Relaxed point defects in TiSi8N12 (Pm)

Each is one defect in a periodic cell, named by the atoms that it adds and removes. Nearby atoms may have rearranged, and its site needn't be the most stable one. Unless it was free, the lattice is the bulk crystal's, which may come from another functional.

Ti in place of one N atom (N95Si64Ti9, charge +4, atomic moments summing to 0.9 μB), loosely relaxed in r2SCAN:
168
Lattice="-3.771 -5.8624 6.6595 -3.771 5.8624 6.6595 -19.2955 0 -6.7611" pbc="T T T"
Si -18.999 0.062 -4.217
Si -15.348 -1.457 -2.7
Si -15.322 1.445 -2.707
N -19.054 -2.786 -2.462
N -19.365 0.282 -2.513
N -21.727 -1.565 -2.286
N -16.2 0.001 -2.293
N -11.336 -0.011 -2.193
N -8.564 -0.018 -2.23
N -13.775 -1.459 -1.985
N -13.761 1.45 -1.977
Ti -20.6 2.692 -1.867
Ti -21.021 0.006 -1.661
Ti -20.733 -2.992 -1.63
Si -5.356 -0.02 -1.586
Si -12.924 -0.007 -1.507
Ti -17.632 -2.912 -1.154
Ti -17.802 0.026 -1.238
Si -9.941 -0.016 -1.168
Ti -17.567 2.957 -1.193
N -9.909 -1.481 -0.221
N -9.911 1.449 -0.223
Ti -22.866 3.481 -0.204
N -17.56 -4.398 -0.063
N -17.578 -1.403 -0.088
N -17.606 1.456 -0.099
N -17.586 4.404 -0.066
N -20.514 2.936 0.119
N -20.298 -2.93 0.229
N -12.77 -2.936 0.216
N -20.381 0.013 0.159
N -12.762 -0.008 0.221
N -5.13 -0.021 0.153
N -12.767 2.924 0.217
Si -20.307 -1.452 1.143
Si -5.159 -1.492 1.074
Si -5.127 1.442 1.105
Si -20.339 1.466 1.133
Si -20.306 4.416 1.131
Si -20.307 -4.397 1.162
Si -12.729 -1.472 1.172
Si -12.729 1.46 1.168
Si -2.124 1.456 1.423
Si -9.741 -1.485 1.506
Si -2.154 -1.472 1.457
Si -9.745 1.446 1.503
Si -17.336 -4.395 1.644
Si -17.331 -1.45 1.621
Si -17.345 1.467 1.618
Si -17.344 4.401 1.642
N -1.286 -0.016 1.84
N -21.868 -1.434 1.928
N -21.9 1.501 1.94
N -21.953 4.416 1.869
N -21.873 -4.393 1.961
N -8.904 -2.951 1.958
N -8.904 -0.017 1.963
N -8.908 2.914 1.951
N -16.515 -2.921 2.065
N -3.736 -1.503 2.096
N -16.515 0.014 2.072
N -3.696 1.452 2.148
N -16.522 2.93 2.064
N -18.963 -4.412 2.232
N -14.121 -4.4 2.218
N -11.331 -4.413 2.198
N -14.119 -1.466 2.22
N -11.329 -1.483 2.202
N -6.497 -1.488 2.172
N -18.958 -1.44 2.209
N -6.491 1.443 2.177
N -18.987 1.489 2.191
N -14.118 1.466 2.218
N -11.331 1.45 2.198
N -18.99 4.381 2.218
N -14.121 4.394 2.217
N -11.334 4.382 2.197
Si -22.649 -2.902 2.395
Si -22.694 0.01 2.438
Si -22.677 2.941 2.537
Si -7.33 2.908 2.635
Si -7.327 -2.958 2.659
Si -14.903 -2.931 2.742
Si -14.901 0.002 2.742
Si -7.325 -0.022 2.658
Si -14.906 2.929 2.741
Si -4.019 -1.538 3.796
Si -11.54 -4.416 3.922
Si -19.06 -1.451 3.934
Si -11.535 -1.485 3.926
Si -11.54 1.443 3.921
Si -3.896 1.415 3.863
Si -19.088 1.471 3.937
Si -11.545 4.379 3.92
N -22.749 -2.782 4.12
N -22.837 0.072 4.141
N -4.793 -2.983 4.331
N -7.534 -2.958 4.386
N -19.828 -2.923 4.387
N -12.33 -2.95 4.433
N -19.869 0.003 4.379
N -12.33 -0.02 4.433
N -7.504 -0.027 4.392
N -4.701 -0.039 4.401
N -19.883 2.928 4.39
N -12.333 2.911 4.432
N -7.544 2.909 4.369
N -15.108 -2.945 4.461
N -15.101 0 4.461
N -25.489 1.381 4.455
N -15.113 2.933 4.462
N -4.715 2.866 4.471
N -9.948 -4.42 4.636
N -25.594 -1.676 4.648
N -9.942 -1.488 4.64
N -9.943 1.435 4.629
N -9.953 4.378 4.636
N -17.507 -1.464 4.669
N -17.522 1.466 4.66
Ti -24.494 -0.103 4.973
Si -9.126 -2.957 5.077
Si -16.698 -2.939 5.147
Si -16.689 0.002 5.145
Si -9.113 -0.027 5.073
Si -16.705 2.934 5.145
Si -9.145 2.907 5.064
Si -6.159 -2.966 5.406
Si -6.133 -0.051 5.424
Si -6.21 2.859 5.4
Si -13.712 -2.948 5.489
Ti -21.418 0.016 5.457
Si -13.709 -0.015 5.489
Si -13.715 2.916 5.49
N -6.068 -4.425 6.365
N -13.683 -1.48 6.435
N -6.054 -1.511 6.377
N -6.055 1.425 6.372
N -13.682 1.45 6.437
N -5.927 4.335 6.357
N -8.903 -2.96 6.818
N -24.083 0.006 6.849
N -8.899 -0.024 6.812
N -8.904 2.906 6.796
N -16.537 -0.004 6.875
Si -8.894 -1.49 7.747
Si -8.9 1.443 7.749
Si -16.504 -1.471 7.825
Si -16.502 1.46 7.828
Si -5.876 -1.493 8.098
Si -5.892 1.421 8.099
Si -13.517 -1.482 8.161
Si -13.511 1.447 8.164
N -4.942 2.928 8.421
N -5.031 -2.959 8.617
N -12.672 -0.022 8.622
N -5.027 -0.025 8.554
N -10.249 -1.495 8.84
N -7.469 -1.501 8.786
N -20.293 -0.002 8.751
N -10.268 1.44 8.821
N -7.473 1.454 8.778
Si -11.09 -0.026 9.317
Si -18.674 -0.004 9.407
Si -7.775 -1.508 10.462
Si -7.756 1.425 10.482
N -8.541 -0.047 10.993
N -11.294 -0.041 11.055
Si -9.907 -0.018 12.057

Ti in place of one N atom (N95Si64Ti9, charge -2, atomic moments summing to 0.7 μB), loosely relaxed in r2SCAN:
168
Lattice="-3.771 -5.8624 6.6595 -3.771 5.8624 6.6595 -19.2955 0 -6.7611" pbc="T T T"
Si -18.922 0.102 -4.296
Si -15.387 -1.467 -2.702
Si -15.377 1.431 -2.7
N -19.043 -2.707 -2.558
N -19.203 0.362 -2.628
N -16.192 -0.02 -2.26
Ti -20.594 2.491 -2.264
N -21.797 -1.474 -2.227
N -11.346 -0.03 -2.157
N -8.577 -0.022 -2.194
N -13.772 1.427 -1.956
N -13.787 -1.486 -1.949
Ti -20.739 -2.906 -1.71
Ti -20.873 0.141 -1.667
Si -5.37 -0.014 -1.566
Si -12.96 -0.029 -1.498
Ti -17.708 -2.952 -1.174
Ti -17.873 0.025 -1.198
Ti -17.736 2.906 -1.182
Si -9.963 -0.025 -1.139
Ti -22.313 2.846 -0.538
N -9.915 -1.489 -0.186
N -9.92 1.441 -0.19
N -17.51 -1.486 -0.072
N -17.506 4.381 -0.051
N -17.474 1.406 -0.039
N -20.212 2.97 0.099
N -12.778 -2.957 0.247
N -20.166 -2.902 0.153
N -20.076 0.036 0.16
N -12.775 -0.028 0.248
N -5.193 -0.012 0.16
N -12.779 2.902 0.245
Si -20.213 1.517 1.04
Si -20.252 -4.374 1.078
Si -5.144 -1.482 1.095
Si -20.227 -1.416 1.071
Si -5.126 1.45 1.13
Si -20.245 4.417 1.064
Si -12.75 -1.493 1.197
Si -12.753 1.438 1.196
Si -2.137 -1.463 1.429
Si -9.756 -1.488 1.544
Si -9.76 1.439 1.539
Si -2.132 1.458 1.458
Si -17.342 -4.431 1.613
Si -17.335 -1.49 1.619
Si -17.326 1.438 1.636
Si -17.342 4.37 1.631
N -21.846 -1.358 1.741
N -21.837 -4.323 1.824
N -1.249 -0.008 1.772
N -21.879 1.567 1.756
N -21.869 4.467 1.828
N -8.929 -2.954 1.989
N -8.927 -0.022 1.992
N -8.935 2.909 1.98
N -16.506 -2.962 2.095
N -6.54 -1.486 2.146
N -3.745 -1.483 2.099
N -16.507 -0.033 2.132
N -6.543 1.449 2.149
N -3.731 1.461 2.139
N -16.508 2.909 2.129
N -18.948 -4.413 2.233
N -11.35 -4.422 2.225
N -18.938 -1.484 2.241
N -11.349 -1.491 2.227
N -11.351 1.44 2.224
N -18.94 1.482 2.24
N -18.957 4.393 2.238
N -11.353 4.371 2.223
N -14.115 -4.425 2.268
N -14.114 -1.494 2.271
Si -22.656 0.08 2.34
N -14.116 1.44 2.271
N -14.115 4.371 2.269
Si -22.571 -2.822 2.368
Si -22.659 3.015 2.423
Si -7.33 -2.951 2.68
Si -7.324 -0.018 2.683
Si -7.338 2.908 2.664
Si -14.929 -2.96 2.773
Si -14.923 -0.028 2.782
Si -14.925 2.907 2.782
Si -14.928 5.836 2.777
Si -4.016 -1.482 3.821
Si -11.558 -4.418 3.947
Si -11.556 -1.489 3.948
Si -19.121 1.447 3.95
Si -11.558 1.441 3.945
Si -3.773 1.418 3.937
Si -11.559 4.375 3.944
N -22.611 -2.516 4.027
Si -19.118 -1.503 3.957
N -22.816 0.248 4.029
N -4.851 -2.955 4.294
N -4.816 -0.011 4.307
N -19.851 -2.961 4.445
N -7.564 -2.943 4.399
N -19.873 -0.026 4.398
N -7.55 -0.023 4.404
N -19.888 2.908 4.415
N -7.572 2.909 4.38
N -4.788 2.895 4.406
N -15.121 -2.961 4.498
N -12.349 -2.953 4.467
N -15.11 -0.021 4.505
N -12.346 -0.023 4.468
N -25.531 1.422 4.477
N -15.117 2.912 4.506
N -12.347 2.908 4.467
N -9.973 -4.413 4.65
N -25.562 -1.623 4.562
N -9.971 1.441 4.645
N -9.973 4.38 4.646
N -17.527 -1.491 4.706
N -9.971 -1.485 4.653
N -17.536 1.441 4.71
Ti -24.488 -0.113 4.911
Si -9.141 -2.949 5.099
Si -9.133 -0.022 5.094
Si -9.149 2.911 5.084
Si -16.734 -2.965 5.16
Si -16.722 -0.026 5.161
Si -16.734 2.912 5.161
Si -6.159 -2.944 5.416
Ti -21.506 -0.059 5.411
Si -6.132 -0.016 5.414
Si -6.187 2.909 5.406
Si -13.737 -2.956 5.518
Si -13.729 -0.023 5.523
Si -13.732 2.908 5.524
N -6.113 -4.397 6.371
N -6.097 -1.487 6.382
N -6.135 1.452 6.37
N -6.141 4.378 6.355
N -13.692 -1.49 6.469
N -13.686 1.443 6.473
N -21.282 1.409 6.578
N -8.956 -2.948 6.826
N -23.956 0.024 6.792
N -8.956 -0.02 6.823
N -8.966 2.91 6.81
N -16.547 -0.027 6.906
Si -8.901 -1.484 7.775
Si -8.909 1.449 7.768
Si -16.524 -1.493 7.853
Si -16.522 1.439 7.855
Si -5.894 -1.476 8.123
Si -5.907 1.46 8.106
Si -13.533 -1.488 8.198
Si -13.528 1.443 8.202
N -5.041 0.001 8.516
N -5.015 2.936 8.485
N -5.03 -2.942 8.629
N -12.7 -0.025 8.646
N -10.305 -1.489 8.818
N -7.504 -1.477 8.799
N -20.281 -0.026 8.777
N -10.314 1.445 8.806
N -7.51 1.458 8.785
Si -11.102 -0.021 9.338
Si -7.755 -1.494 10.527
Si -7.766 1.445 10.513
N -8.603 -0.023 10.975
N -11.332 -0.01 11.056
Si -9.929 -0.008 12.078

Si in place of one N atom (N95Si65Ti8, charge +1), loosely relaxed in r2SCAN:
168
Lattice="-3.771 -5.8624 6.6595 -3.771 5.8624 6.6595 -19.2955 0 -6.7611" pbc="T T T"
Si -18.94 -0.002 -4.215
Si -15.415 -1.472 -2.724
Si -15.483 1.487 -2.726
N -19.117 -2.927 -2.524
N -19.118 0 -2.505
N -19.156 2.928 -2.532
N -16.203 -0.01 -2.282
N -21.794 -1.465 -2.185
N -8.375 -0.009 -2.175
Si -11.345 0.554 -2.16
N -21.8 1.453 -2.184
N -13.878 -1.465 -1.9
N -14.013 1.513 -1.822
Ti -20.784 -2.931 -1.663
Ti -20.806 2.924 -1.653
Ti -20.785 -0.004 -1.649
Si -5.325 -0.004 -1.598
Si -13.274 0.032 -1.299
Ti -17.729 -2.92 -1.218
Ti -17.751 -0.008 -1.164
Ti -17.783 2.911 -1.214
Si -9.605 0.026 -0.98
N -9.778 -1.472 -0.151
N -17.632 -4.376 -0.101
N -17.538 -1.478 -0.053
N -17.543 1.464 -0.059
N -9.654 1.512 -0.08
N -17.641 4.369 -0.107
N -5.161 -0.002 0.129
N -20.29 -2.929 0.212
N -12.68 -2.883 0.208
N -20.254 -0.003 0.222
N -20.279 2.922 0.215
N -12.71 2.894 0.24
N -12.958 -0.009 0.391
Si -20.357 -4.401 1.136
Si -5.116 -1.469 1.073
Si -5.12 1.463 1.073
Si -20.347 4.396 1.143
Si -20.32 -1.47 1.16
Si -12.74 -1.487 1.246
Si -20.311 1.463 1.166
Si -12.745 1.47 1.267
Si -2.106 -1.466 1.418
Si -2.11 1.462 1.414
Si -17.424 -4.398 1.585
Si -17.353 -1.47 1.639
Si -9.717 -1.474 1.584
Si -17.343 1.461 1.634
Si -9.698 1.484 1.638
Si -17.408 4.372 1.578
N -1.256 -0.001 1.857
N -21.88 -4.399 1.976
N -14.129 -4.358 1.969
N -8.899 -2.947 1.996
N -21.867 -1.47 1.964
N -8.908 -0.008 2.046
N -21.861 1.466 1.966
N -21.877 4.397 1.972
N -16.552 -2.963 2.115
N -6.508 -1.466 2.125
N -3.712 -1.468 2.092
N -16.504 -0.008 2.098
N -6.512 1.464 2.127
N -3.716 1.46 2.09
N -16.533 2.947 2.093
N -8.901 2.964 2.056
N -14.128 4.391 2.094
N -19.007 -4.4 2.235
N -11.309 -4.399 2.183
N -18.957 -1.464 2.245
N -11.328 -1.466 2.23
N -18.947 1.459 2.249
N -11.324 1.461 2.24
N -18.991 4.394 2.231
N -11.312 4.394 2.2
N -14.131 -1.516 2.309
N -14.134 1.497 2.305
Si -22.711 -2.931 2.427
Si -22.687 -0.001 2.43
Si -22.702 2.928 2.43
Si -14.928 -2.996 2.673
Si -7.29 -2.934 2.66
Si -7.286 -0.004 2.678
Si -7.28 2.938 2.678
Si -14.93 2.98 2.742
Si -14.914 -0.007 2.762
Si -4.022 -1.468 3.792
Si -4.025 1.46 3.79
Si -11.459 -4.395 3.905
Si -11.462 4.375 3.925
Si -19.12 -1.472 3.955
Si -11.521 -1.466 3.951
Si -19.087 1.472 3.965
Si -11.526 1.464 3.965
N -22.829 0.001 4.141
N -4.819 -2.935 4.282
N -4.833 -0.004 4.273
N -4.819 2.93 4.281
N -12.325 -2.952 4.415
N -19.991 -2.888 4.361
N -7.514 -2.915 4.375
N -7.526 -0.001 4.391
N -19.913 2.908 4.394
N -12.319 2.943 4.436
N -7.505 2.911 4.391
N -15.111 -3.359 4.488
N -25.558 -1.458 4.471
N -19.823 0.004 4.457
N -15.1 -0.049 4.478
N -12.324 -0.005 4.46
N -25.551 1.457 4.47
N -15.1 3.111 4.471
N -9.895 -4.383 4.607
N -9.942 -1.469 4.638
N -9.936 1.461 4.636
N -9.892 4.375 4.616
N -17.509 -1.492 4.693
N -17.49 1.489 4.695
Ti -24.524 -0.003 4.976
Si -9.087 -2.924 5.068
Si -16.695 -0.004 5.142
Si -9.106 -0.004 5.075
Si -9.082 2.918 5.072
Si -16.8 -2.983 5.204
Si -16.705 2.987 5.153
Si -6.132 -2.93 5.404
Ti -21.452 -0.003 5.445
Si -6.136 -0.002 5.41
Si -6.124 2.926 5.413
Si -13.708 -0.003 5.499
Si -13.691 2.973 5.5
Si -13.617 -2.978 5.554
N -6.082 -4.4 6.343
N -6.075 4.398 6.348
N -13.688 -1.488 6.433
N -6.069 -1.465 6.352
N -13.694 1.482 6.422
N -6.062 1.46 6.357
N -8.922 -2.933 6.793
N -8.923 -0.003 6.799
N -8.92 2.926 6.797
N -24.084 -0.004 6.861
N -16.47 -0.011 6.86
Si -8.881 -1.469 7.738
Si -8.881 1.463 7.74
Si -16.445 -1.474 7.81
Si -16.42 1.485 7.758
Si -5.874 -1.467 8.081
Si -5.872 1.462 8.086
Si -13.486 -1.468 8.185
Si -13.482 1.469 8.16
N -5.026 -2.935 8.501
N -5.017 -0.003 8.53
N -5.022 2.93 8.512
N -20.34 -0.014 8.552
N -12.658 0.002 8.583
N -10.27 -1.467 8.79
N -7.478 -1.468 8.755
N -10.274 1.466 8.787
N -7.478 1.46 8.757
Si -18.706 0.025 9.053
Si -11.066 0 9.302
Si -7.789 -1.466 10.455
Si -7.786 1.461 10.458
N -8.594 -0.002 10.938
N -11.295 -0.002 11.019
Si -9.912 -0.002 12.054

Si in place of one N atom (N95Si65Ti8, charge +3), loosely relaxed in r2SCAN:
168
Lattice="-3.771 -5.8624 6.6595 -3.771 5.8624 6.6595 -19.2955 0 -6.7611" pbc="T T T"
Si -18.997 0.002 -4.154
Si -21.305 2.589 -2.766
Si -15.253 1.389 -2.716
Si -15.322 -1.491 -2.614
N -19.271 0.123 -2.462
N -19.12 -2.93 -2.422
N -18.74 2.888 -2.401
N -8.542 -0.012 -2.277
N -16.125 -0.012 -2.205
N -11.297 -0.042 -2.242
N -21.783 -1.235 -2.15
N -13.724 -1.496 -1.979
N -13.68 1.409 -2.031
Ti -20.798 -2.758 -1.614
Si -5.366 -0.016 -1.649
Ti -20.883 0.319 -1.594
Si -12.869 -0.043 -1.538
Ti -17.686 -2.973 -1.157
Ti -17.759 -0.034 -1.204
Si -9.912 -0.017 -1.213
Ti -19.887 3.799 -1.197
Ti -17.332 2.826 -1.096
N -9.868 -1.477 -0.257
N -9.872 1.449 -0.26
N -17.632 -4.48 -0.077
N -17.609 -1.485 -0.071
N -17.789 4.324 -0.071
N -17.596 1.348 -0.018
N -5.228 -0.021 0.097
N -12.726 -2.961 0.193
N -12.723 -0.029 0.187
N -12.737 2.897 0.175
N -20.356 -2.948 0.254
N -20.383 0.018 0.251
N -20.395 2.922 0.406
Si -5.166 1.462 0.935
Si -12.703 -1.493 1.133
Si -5.15 -1.473 1.083
Si -12.71 1.437 1.129
Si -20.33 -4.443 1.151
Si -20.336 -1.466 1.178
Si -20.362 1.438 1.277
Si -20.414 4.377 1.347
Si -2.157 1.411 1.424
Si -9.714 -1.473 1.468
Si -2.138 -1.476 1.455
Si -9.725 1.454 1.466
Si -17.345 -4.448 1.618
Si -17.338 -1.501 1.627
Si -17.363 1.402 1.683
Si -17.411 4.352 1.655
N -8.889 -2.939 1.941
N -8.856 0.008 1.927
N -1.291 -0.005 1.87
N -8.858 2.905 1.916
N -21.883 -4.443 1.979
N -16.511 -2.979 2.042
N -21.893 -1.475 2.016
N -3.79 1.46 2.001
N -16.526 2.898 2.034
N -3.742 -1.439 2.118
N -16.507 -0.049 2.096
N -21.909 1.421 2.131
N -21.937 4.398 2.134
N -18.971 -4.463 2.217
N -14.113 -4.438 2.165
N -11.315 -4.415 2.159
N -18.965 -1.475 2.228
N -14.1 -1.5 2.174
N -11.301 -1.473 2.156
N -6.502 -1.467 2.17
N -14.109 1.435 2.169
N -11.308 1.45 2.158
N -14.105 4.357 2.164
N -11.307 4.365 2.151
N -18.977 1.424 2.303
N -6.334 1.469 2.326
N -19.001 4.39 2.321
Si -22.755 -0.042 2.544
Si -22.746 2.908 2.537
Si -22.546 -2.97 2.554
Si -14.887 -2.969 2.699
Si -7.321 -2.936 2.656
Si -14.879 -0.035 2.717
Si -7.326 -0.039 2.702
Si -14.896 2.899 2.701
Si -7.336 2.964 2.696
Si -4.677 1.495 3.45
Si -4.007 -1.392 3.833
Si -11.533 -4.409 3.869
Si -19.013 -1.471 3.945
Si -11.536 -1.473 3.867
Si -11.539 1.455 3.873
Si -11.538 4.382 3.864
Si -19.079 1.433 4.024
N -4.824 -2.858 4.325
N -23.055 -0.177 4.274
N -4.854 0.053 4.34
N -4.898 2.961 4.316
N -19.671 -2.968 4.421
N -15.067 -2.96 4.421
N -12.311 -2.943 4.385
N -7.538 -2.921 4.386
N -25.506 -1.658 4.402
N -15.059 -0.015 4.436
N -12.318 -0.011 4.384
N -7.543 -0.009 4.418
N -25.56 1.653 4.417
N -15.086 2.908 4.425
N -12.324 2.92 4.383
N -7.567 2.925 4.403
N -19.866 -0.055 4.457
N -19.861 2.894 4.488
N -9.94 -4.404 4.581
N -17.45 -1.482 4.643
N -9.951 -1.459 4.584
N -9.961 1.459 4.613
N -9.949 4.385 4.579
N -17.487 1.434 4.675
Si -9.15 -2.925 5.01
Ti -24.827 0.076 5.019
Si -16.651 -2.968 5.105
Si -16.637 -0.023 5.122
Si -9.158 -0.002 5.063
Si -16.662 2.901 5.13
Si -9.169 2.924 5.066
Si -13.682 -2.946 5.449
Si -6.163 -2.902 5.409
Ti -21.479 -0.054 5.448
Si -13.677 -0.012 5.461
Si -6.183 0.009 5.475
Si -13.692 2.918 5.452
Si -6.22 2.95 5.464
N -6.058 -4.361 6.374
N -13.635 -1.482 6.403
N -6.058 -1.475 6.423
N -13.639 1.455 6.407
N -6.113 1.48 6.403
N -6.105 4.416 6.385
N -9.009 -2.915 6.757
N -16.496 -0.032 6.847
N -8.956 -0.003 6.799
N -8.954 2.931 6.799
N -24.219 -0.101 6.878
Si -8.947 -1.462 7.728
Si -8.922 1.465 7.737
Si -16.479 -1.5 7.783
Si -16.482 1.433 7.792
Si -13.489 -1.479 8.126
Si -5.935 -1.432 8.15
Si -13.5 1.459 8.133
Si -5.909 1.478 8.129
N -12.665 -0.01 8.6
N -5.067 0 8.592
N -5.045 2.933 8.564
N -20.287 -0.063 8.685
N -10.277 -1.461 8.837
N -7.539 -1.485 8.776
N -10.268 1.464 8.832
N -7.521 1.47 8.767
N -5.112 -2.983 8.869
Si -11.098 0.01 9.312
Si -18.665 -0.045 9.353
Si -7.827 -1.461 10.482
Si -7.817 1.548 10.458
N -11.286 0.006 11.044
N -8.504 0.031 11.051
Si -9.915 0.015 12.083

Si in place of one N atom (N95Si65Ti8, charge +5), loosely relaxed in r2SCAN:
168
Lattice="-3.771 -5.8624 6.6595 -3.771 5.8624 6.6595 -19.2955 0 -6.7611" pbc="T T T"
Si -19.039 0.008 -4.099
Si -15.234 1.391 -2.718
Si -15.328 -1.478 -2.632
N -19.13 -2.974 -2.363
N -19.336 0.132 -2.413
N -11.286 -0.033 -2.297
N -8.527 -0.014 -2.323
N -18.723 2.846 -2.335
N -16.123 0.001 -2.216
N -13.714 -1.481 -2.051
N -21.806 -1.305 -2.137
N -13.659 1.424 -2.065
N -21.805 4.089 -1.892
Si -5.338 -0.019 -1.66
Ti -20.807 -2.788 -1.559
Si -12.847 -0.032 -1.578
Ti -20.972 0.234 -1.545
Si -9.895 -0.015 -1.258
Ti -19.664 3.91 -1.307
Ti -17.779 -0.005 -1.247
Ti -17.665 -2.926 -1.138
Si -22.01 2.645 -0.964
Ti -17.191 2.849 -0.973
N -9.866 -1.478 -0.306
N -9.861 1.45 -0.303
N -17.652 -4.447 -0.08
N -17.65 -1.428 -0.081
N -17.965 4.382 -0.134
N -17.677 1.366 -0.032
N -12.713 -2.946 0.143
N -12.707 -0.019 0.142
N -5.176 -0.026 0.091
N -12.715 2.911 0.136
N -20.415 -2.943 0.31
N -20.462 -0.005 0.279
N -20.671 2.93 0.291
Si -5.078 1.455 0.928
Si -12.683 -1.48 1.093
Si -5.137 -1.483 1.068
Si -12.688 1.449 1.087
Si -20.377 -4.411 1.23
Si -20.379 -1.476 1.238
Si -20.423 1.413 1.291
Si -20.497 4.416 1.348
Si -9.695 -1.479 1.422
Si -9.706 1.451 1.424
Si -2.133 -1.473 1.463
Si -2.107 1.467 1.459
Si -17.351 -4.413 1.618
Si -17.344 -1.471 1.614
Si -17.467 4.4 1.618
Si -17.391 1.417 1.663
N -8.866 -2.941 1.902
N -8.836 0.005 1.885
N -1.298 -0.003 1.898
N -16.539 2.941 1.891
N -8.831 2.902 1.882
N -16.511 -2.948 2.008
N -21.895 -4.448 2.081
N -14.115 -4.421 2.103
N -11.295 -4.412 2.121
N -21.887 -1.477 2.13
N -14.098 -1.479 2.116
N -11.283 -1.47 2.118
N -3.733 -1.461 2.118
N -16.517 -0.015 2.067
N -14.114 1.456 2.1
N -11.289 1.454 2.121
N -3.743 1.465 2.066
N -14.105 4.379 2.093
N -11.283 4.37 2.115
N -18.975 -4.448 2.222
N -18.971 -1.454 2.228
N -6.482 -1.477 2.162
N -21.922 1.41 2.201
N -21.97 4.392 2.197
N -19.019 1.475 2.269
N -6.295 1.461 2.331
N -19.063 4.366 2.277
Si -22.655 -2.976 2.551
Si -7.31 -2.947 2.644
Si -22.79 -0.062 2.575
Si -22.775 2.897 2.602
Si -14.887 2.924 2.627
Si -14.87 -2.948 2.655
Si -7.324 -0.058 2.684
Si -14.865 -0.013 2.67
Si -7.32 2.966 2.674
Si -4.769 1.44 3.407
Si -11.508 -4.412 3.837
Si -11.514 -1.475 3.833
Si -4.036 -1.435 3.818
Si -11.516 1.454 3.84
Si -11.512 4.382 3.832
Si -18.989 -1.455 3.938
Si -19.069 1.462 4.01
N -12.296 -2.945 4.338
N -4.826 -2.9 4.325
N -23.154 -0.243 4.322
N -12.304 -0.011 4.336
N -4.84 0.025 4.342
N -12.311 2.921 4.334
N -19.655 -2.959 4.431
N -15.048 -2.948 4.375
N -7.53 -2.932 4.372
N -15.042 -0.001 4.388
N -7.534 -0.013 4.399
N -25.568 1.629 4.441
N -15.083 2.921 4.352
N -7.531 2.915 4.387
N -4.802 2.874 4.393
N -19.843 -0.036 4.458
N -19.859 2.911 4.488
N -9.923 -4.411 4.573
N -17.429 -1.469 4.611
N -9.942 -1.468 4.58
N -17.468 1.452 4.608
N -9.944 1.453 4.599
N -9.924 4.381 4.563
Si -9.136 -2.931 5.006
Si -9.148 2.917 5.049
Si -16.618 -2.954 5.073
Si -16.61 -0.006 5.082
Si -9.147 -0.012 5.058
Si -16.644 2.92 5.084
Ti -24.967 0.085 5.151
Si -13.659 -2.944 5.408
Si -6.17 -2.931 5.416
Ti -21.458 0.046 5.403
Si -13.656 -0.01 5.418
Si -13.681 2.919 5.399
Si -6.19 -0.023 5.472
Si -6.219 2.923 5.48
N -6.067 -4.39 6.385
N -13.62 -1.48 6.362
N -6.069 -1.488 6.409
N -13.632 1.459 6.361
N -6.095 1.452 6.405
N -6.064 4.388 6.39
N -8.947 -2.923 6.759
N -16.478 -0.014 6.803
N -8.916 -0.018 6.798
N -8.922 2.922 6.783
N -24.301 -0.048 6.939
Si -16.451 -1.483 7.741
Si -8.886 -1.472 7.74
Si -8.905 1.456 7.724
Si -16.461 1.448 7.752
Si -13.464 -1.478 8.087
Si -5.864 -1.5 8.134
Si -5.904 1.449 8.128
Si -13.476 1.457 8.091
N -20.307 -0.047 8.632
N -12.632 -0.013 8.565
N -5.059 -0.019 8.598
N -5.03 2.916 8.563
N -5.007 -2.956 8.677
N -7.467 -1.515 8.808
N -10.239 1.456 8.832
N -7.506 1.454 8.766
N -10.222 -1.473 8.85
Si -18.656 -0.028 9.299
Si -11.073 0 9.299
Si -7.828 1.517 10.441
Si -7.775 -1.533 10.488
N -11.25 -0.011 11.033
N -8.431 -0.023 11.083
Si -9.895 -0.005 12.096
